RbKCdS2 (I-4m2)

RbKCdS2 was built from RbLiCdS2 (I-4m2; itself a constructed crystal) by replacing Li by K.

We optimised the atoms and lattice with plane-wave HSE06 in VASP, keeping the symmetry. We then ran G0W0@HSE06 (VASP) on the result. For comparison we relaxed it with r2SCAN (VASP).

Computing times, on virtual CPUs of a shared Intel Xeon server
Method | k-points | One run
HSE06 (VASP) | 5×5×5 | not given
r2SCAN (VASP) | 6×6×6 | not given
rSCAN (GPAW) | 6×6×6 | 3.8 min on 4 CPUs
TASK (GPAW) | 6×6×6 | 4.1 min on 2 CPUs
M06-SX (VASP) | 4×4×4 | not given
G0W0@HSE06 (VASP) | 3×3×3 | not given
evGW0@r2SCAN (VASP) | 3×3×3 | not given
One run is the wall time to compute the 5-atom cell from scratch, at fixed geometry with those k-points, plus any analysis of its bands, orbitals and charges, which differs between methods. Semilocal runs correct the energies, forces and stresses of HSE06 (VASP) for a coarse k-mesh, and a single run's time leaves them out.

A machine-learned potential finds that this structure, once disturbed, distorts and gains at least 160 meV per atom. The G0W0@HSE06 gap is rough, as its basis and k-mesh aren't fully converged. The formation energy's elemental references include the S8 molecule.

data_RbKCdS2
_symmetry_space_group_name_H-M 'I-4m2'
_symmetry_Int_Tables_number 119
_cell_length_a 4.678
_cell_length_b 4.678
_cell_length_c 14.38
_cell_angle_alpha 90
_cell_angle_beta 90
_cell_angle_gamma 90
loop_
_atom_site_label
_atom_site_fract_x
_atom_site_fract_y
_atom_site_fract_z
K1 0 0.5 0.25
S1 0 0 0.3575
Rb1 0 0 0
Cd1 0.5 0 0.25

Rb has 8 S at 3.89 Å.

Property | HSE06 | G0W0@HSE06 | r2SCAN
Band gap (eV) | 2.00 | 2.61 | 1.46
Formation energy (eV/atom) | −0.769 | n/a | −0.890
Volume per atom (Å³) | 31.46 | n/a | 30.78
Harmonic-mean electron mass (m_e) | n/a | n/a | 0.266
Harmonic-mean hole mass (m_e) | n/a | n/a | 1.69

In HSE06 the gap is nearly direct. The self-consistent evGW0@r2SCAN in the program VASP gives a band gap of 2.50 eV. TASK in the program GPAW disagrees on the harmonic-mean electron mass, giving 0.398 m_e.

At 0 K, PBEsol in the program VASP finds it unstable, with imaginary vibration at the zone centre (down to 26i cm⁻¹).